Relaxed structures from a DFT study of TiI adsorbed on Si/Ti-terminated Ti5Si3(0001)

They can include metastable forms and reference structures, such as a clean host or a free molecule. Learned potentials proposed many of the starting structures, and made any amorphous part.

A slab (ISi36Ti55, net moment 5.1 μB), relaxed in rev-vdW-DF2 with the first 48 atoms held:
92
Lattice="12.894 0 0 -6.447 11.1665 0 0 0 25" pbc="T T F"
Si 6.447 0.807 6
Si 2.525 1.458 6
Si 10.369 1.458 6
Ti 0 1.858 6
Ti 4.838 2.793 6
Ti 8.056 2.793 6
Si 0 4.529 6
Si 3.922 5.18 6
Si 8.972 5.18 6
Ti 6.447 5.58 6
Ti -1.609 6.515 6
Ti 1.609 6.515 6
Si 6.447 8.251 6
Si -2.525 8.902 6
Si 2.525 8.902 6
Ti 0 9.303 6
Ti -4.838 10.237 6
Ti 4.838 10.237 6
Ti 4.298 0 7.276
Ti 8.596 0 7.276
Ti -2.149 3.722 7.276
Ti 2.149 3.722 7.276
Ti -4.298 7.444 7.276
Ti 4.298 7.444 7.276
Ti 1.609 0.929 8.552
Ti 11.285 0.929 8.552
Ti 6.447 1.864 8.552
Si 3.922 2.264 8.552
Si 8.972 2.264 8.552
Si 0 2.915 8.552
Ti 4.838 4.651 8.552
Ti 8.056 4.651 8.552
Ti 0 5.586 8.552
Si -2.525 5.987 8.552
Si 2.525 5.987 8.552
Si 6.447 6.637 8.552
Ti -1.609 8.373 8.552
Ti 1.609 8.373 8.552
Ti 6.447 9.308 8.552
Si -3.922 9.709 8.552
Si 3.922 9.709 8.552
Si 0 10.36 8.552
Ti 4.298 0 9.829
Ti 8.596 0 9.829
Ti -2.149 3.722 9.829
Ti 2.149 3.722 9.829
Ti -4.298 7.444 9.829
Ti 4.298 7.444 9.829
Si 6.44 0.762 11.105
Si 2.553 1.472 11.103
Si 10.333 1.481 11.103
Ti -0.002 1.827 11.085
Ti 4.86 2.805 11.071
Ti 8.015 2.794 11.072
Si 0.004 4.497 11.093
Si 3.889 5.197 11.094
Si 8.995 5.173 11.133
Ti 6.441 5.551 11.078
Ti -1.581 6.526 11.082
Ti 1.582 6.535 11.081
Si 6.434 8.22 11.091
Si -2.524 8.925 11.058
Si 2.559 8.921 11.091
Ti 0.015 9.27 11.076
Ti -4.847 10.239 11.121
Ti 4.865 10.261 11.082
Ti -4.271 7.463 12.388
Ti -2.129 3.727 12.534
Ti 2.146 3.727 12.543
Ti 4.277 7.453 12.531
Ti -2.17 11.142 12.549
Ti 2.152 11.162 12.54
Ti 1.602 0.929 13.476
Ti 11.277 0.941 13.478
Ti 6.452 1.87 13.472
Ti 4.865 4.631 13.452
Ti 0.015 5.585 13.468
Ti -1.632 8.39 13.462
Ti 1.627 8.381 13.471
Ti 6.455 9.304 13.476
Si 8.96 2.28 13.649
Ti 8.091 4.679 13.642
Si 6.453 6.657 13.603
Si 3.946 2.271 13.652
Si 0.005 2.883 13.687
Si -2.484 6.018 13.656
Si 2.507 6 13.676
Si 3.955 9.727 13.679
Si -0.003 10.334 13.658
Si -3.942 9.702 13.798
Ti 8.572 7.35 14.935
I 8.245 5.095 16.502

A slab (ISi36Ti55, net moment 5.1 μB), relaxed in rev-vdW-DF2 with the first 48 atoms held:
92
Lattice="12.894 0 0 -6.447 11.1665 0 0 0 25" pbc="T T F"
Si 6.447 0.807 6
Si 2.525 1.458 6
Si 10.369 1.458 6
Ti 0 1.858 6
Ti 4.838 2.793 6
Ti 8.056 2.793 6
Si 0 4.529 6
Si 3.922 5.18 6
Si 8.972 5.18 6
Ti 6.447 5.58 6
Ti -1.609 6.515 6
Ti 1.609 6.515 6
Si 6.447 8.251 6
Si -2.525 8.902 6
Si 2.525 8.902 6
Ti 0 9.303 6
Ti -4.838 10.237 6
Ti 4.838 10.237 6
Ti 4.298 0 7.276
Ti 8.596 0 7.276
Ti -2.149 3.722 7.276
Ti 2.149 3.722 7.276
Ti -4.298 7.444 7.276
Ti 4.298 7.444 7.276
Ti 1.609 0.929 8.552
Ti 11.285 0.929 8.552
Ti 6.447 1.864 8.552
Si 3.922 2.264 8.552
Si 8.972 2.264 8.552
Si 0 2.915 8.552
Ti 4.838 4.651 8.552
Ti 8.056 4.651 8.552
Ti 0 5.586 8.552
Si -2.525 5.987 8.552
Si 2.525 5.987 8.552
Si 6.447 6.637 8.552
Ti -1.609 8.373 8.552
Ti 1.609 8.373 8.552
Ti 6.447 9.308 8.552
Si -3.922 9.709 8.552
Si 3.922 9.709 8.552
Si 0 10.36 8.552
Ti 4.298 0 9.829
Ti 8.596 0 9.829
Ti -2.149 3.722 9.829
Ti 2.149 3.722 9.829
Ti -4.298 7.444 9.829
Ti 4.298 7.444 9.829
Si 6.442 0.769 11.118
Si 2.568 1.484 11.129
Si 10.32 1.491 11.129
Ti -0.003 1.826 11.082
Ti 4.872 2.815 11.054
Ti 8.013 2.803 11.052
Si 0.001 4.498 11.088
Si 3.892 5.197 11.118
Si 8.985 5.171 11.089
Ti 6.44 5.567 11.088
Ti -1.597 6.515 11.107
Ti 1.579 6.534 11.082
Si 6.432 8.232 11.088
Si -2.526 8.918 11.062
Si 2.558 8.916 11.09
Ti 0.013 9.266 11.086
Ti -4.842 10.249 11.105
Ti 4.858 10.269 11.081
Ti -4.274 7.449 12.389
Ti 2.125 3.749 12.542
Ti -2.13 3.764 12.538
Ti 4.279 7.452 12.534
Ti -2.144 11.12 12.538
Ti 2.136 11.131 12.537
Ti 1.57 0.923 13.478
Ti 11.296 0.926 13.483
Ti 6.444 1.831 13.525
Si 9.002 2.251 13.542
Ti 4.822 4.634 13.522
Ti 8.072 4.678 13.523
Ti 0.011 5.613 13.463
Ti -1.63 8.376 13.468
Ti 1.625 8.377 13.478
Ti 6.451 9.311 13.472
Si 3.89 2.238 13.55
Si 6.449 6.67 13.627
Si -0.006 2.894 13.686
Si 2.508 6.003 13.685
Si 3.953 9.722 13.683
Si -0.005 10.323 13.69
Si -2.516 5.996 13.755
Si -3.94 9.711 13.752
Ti 8.566 7.431 14.883
I 6.449 3.68 15.693

A slab (ISi36Ti55, net moment 5.2 μB), relaxed in rev-vdW-DF2 with the first 48 atoms held:
92
Lattice="12.894 0 0 -6.447 11.1665 0 0 0 25" pbc="T T F"
Si 6.447 0.807 6
Si 2.525 1.458 6
Si 10.369 1.458 6
Ti 0 1.858 6
Ti 4.838 2.793 6
Ti 8.056 2.793 6
Si 0 4.529 6
Si 3.922 5.18 6
Si 8.972 5.18 6
Ti 6.447 5.58 6
Ti -1.609 6.515 6
Ti 1.609 6.515 6
Si 6.447 8.251 6
Si -2.525 8.902 6
Si 2.525 8.902 6
Ti 0 9.303 6
Ti -4.838 10.237 6
Ti 4.838 10.237 6
Ti 4.298 0 7.276
Ti 8.596 0 7.276
Ti -2.149 3.722 7.276
Ti 2.149 3.722 7.276
Ti -4.298 7.444 7.276
Ti 4.298 7.444 7.276
Ti 1.609 0.929 8.552
Ti 11.285 0.929 8.552
Ti 6.447 1.864 8.552
Si 3.922 2.264 8.552
Si 8.972 2.264 8.552
Si 0 2.915 8.552
Ti 4.838 4.651 8.552
Ti 8.056 4.651 8.552
Ti 0 5.586 8.552
Si -2.525 5.987 8.552
Si 2.525 5.987 8.552
Si 6.447 6.637 8.552
Ti -1.609 8.373 8.552
Ti 1.609 8.373 8.552
Ti 6.447 9.308 8.552
Si -3.922 9.709 8.552
Si 3.922 9.709 8.552
Si 0 10.36 8.552
Ti 4.298 0 9.829
Ti 8.596 0 9.829
Ti -2.149 3.722 9.829
Ti 2.149 3.722 9.829
Ti -4.298 7.444 9.829
Ti 4.298 7.444 9.829
Si 6.452 0.762 11.102
Si 2.561 1.485 11.102
Si 10.339 1.474 11.101
Ti 0.002 1.827 11.081
Ti 4.878 2.798 11.079
Ti 8.027 2.807 11.08
Si 0 4.496 11.101
Si 3.903 5.173 11.077
Si 9.001 5.197 11.1
Ti 6.449 5.569 11.109
Ti -1.583 6.533 11.081
Ti 1.599 6.519 11.108
Si 6.463 8.239 11.077
Si -2.567 8.92 11.102
Si 2.528 8.922 11.077
Ti -0.016 9.266 11.08
Ti 4.846 10.245 11.109
Ti -4.862 10.27 11.079
Ti 4.298 7.444 12.369
Ti 4.298 0 12.54
Ti -2.148 3.723 12.543
Ti 2.152 3.741 12.544
Ti 8.578 7.437 12.543
Ti 2.163 11.154 12.543
Ti 1.624 0.94 13.478
Ti 11.298 0.932 13.472
Ti 6.45 1.847 13.477
Ti 8.053 4.638 13.473
Ti 4.811 4.674 13.486
Ti -0.009 5.596 13.473
Ti -1.626 8.38 13.477
Ti 1.641 8.385 13.485
Ti 6.44 9.273 13.486
Si 3.948 2.285 13.66
Si 8.949 2.274 13.666
Si 0.004 2.89 13.668
Si -2.504 6.003 13.669
Si 2.518 6.01 13.739
Si 6.432 6.618 13.738
Si -3.953 9.721 13.66
Si 3.946 9.705 13.739
Si 0.004 10.328 13.661
Ti 4.3 7.445 14.99
I 4.324 7.459 17.584

A slab (ISi36Ti55, net moment 5.2 μB), relaxed in rev-vdW-DF2 with the first 48 atoms held:
92
Lattice="12.894 0 0 -6.447 11.1665 0 0 0 25" pbc="T T F"
Si 6.447 0.807 6
Si 2.525 1.458 6
Si 10.369 1.458 6
Ti 0 1.858 6
Ti 4.838 2.793 6
Ti 8.056 2.793 6
Si 0 4.529 6
Si 3.922 5.18 6
Si 8.972 5.18 6
Ti 6.447 5.58 6
Ti -1.609 6.515 6
Ti 1.609 6.515 6
Si 6.447 8.251 6
Si -2.525 8.902 6
Si 2.525 8.902 6
Ti 0 9.303 6
Ti -4.838 10.237 6
Ti 4.838 10.237 6
Ti 4.298 0 7.276
Ti 8.596 0 7.276
Ti -2.149 3.722 7.276
Ti 2.149 3.722 7.276
Ti -4.298 7.444 7.276
Ti 4.298 7.444 7.276
Ti 1.609 0.929 8.552
Ti 11.285 0.929 8.552
Ti 6.447 1.864 8.552
Si 3.922 2.264 8.552
Si 8.972 2.264 8.552
Si 0 2.915 8.552
Ti 4.838 4.651 8.552
Ti 8.056 4.651 8.552
Ti 0 5.586 8.552
Si -2.525 5.987 8.552
Si 2.525 5.987 8.552
Si 6.447 6.637 8.552
Ti -1.609 8.373 8.552
Ti 1.609 8.373 8.552
Ti 6.447 9.308 8.552
Si -3.922 9.709 8.552
Si 3.922 9.709 8.552
Si 0 10.36 8.552
Ti 4.298 0 9.829
Ti 8.596 0 9.829
Ti -2.149 3.722 9.829
Ti 2.149 3.722 9.829
Ti -4.298 7.444 9.829
Ti 4.298 7.444 9.829
Si 6.447 0.773 11.101
Si 2.554 1.475 11.1
Si 10.35 1.451 11.077
Ti 0.002 1.847 11.109
Ti 4.864 2.811 11.081
Ti 8.045 2.797 11.108
Si 0.016 4.516 11.077
Si 3.88 5.198 11.102
Si 8.975 5.199 11.078
Ti 6.431 5.544 11.079
Ti -1.6 6.523 11.109
Ti 1.585 6.548 11.079
Si 6.452 8.207 11.101
Si -2.554 8.919 11.101
Si 2.561 8.929 11.102
Ti 0.002 9.271 11.081
Ti 4.878 10.242 11.079
Ti -4.866 10.251 11.08
Ti -2.148 3.722 12.369
Ti 4.299 0.001 12.543
Ti 8.599 0.019 12.544
Ti 2.131 3.715 12.543
Ti -4.284 7.432 12.543
Ti 4.299 7.445 12.54
Ti 1.607 0.916 13.473
Ti 11.258 0.952 13.486
Ti 6.438 1.873 13.473
Ti 4.822 4.658 13.477
Ti 8.088 4.662 13.485
Ti -0.006 5.551 13.485
Ti -1.596 8.376 13.472
Ti 1.624 8.384 13.477
Ti 6.451 9.291 13.477
Si 3.943 2.281 13.669
Si 8.964 2.287 13.739
Si -0.015 2.896 13.739
Si -2.501 5.982 13.739
Si 2.495 5.999 13.659
Si 6.452 6.605 13.661
Si -3.945 9.718 13.666
Si 3.948 9.729 13.661
Si 0.004 10.334 13.668
Ti -2.148 3.721 14.99
I -2.136 3.711 17.584
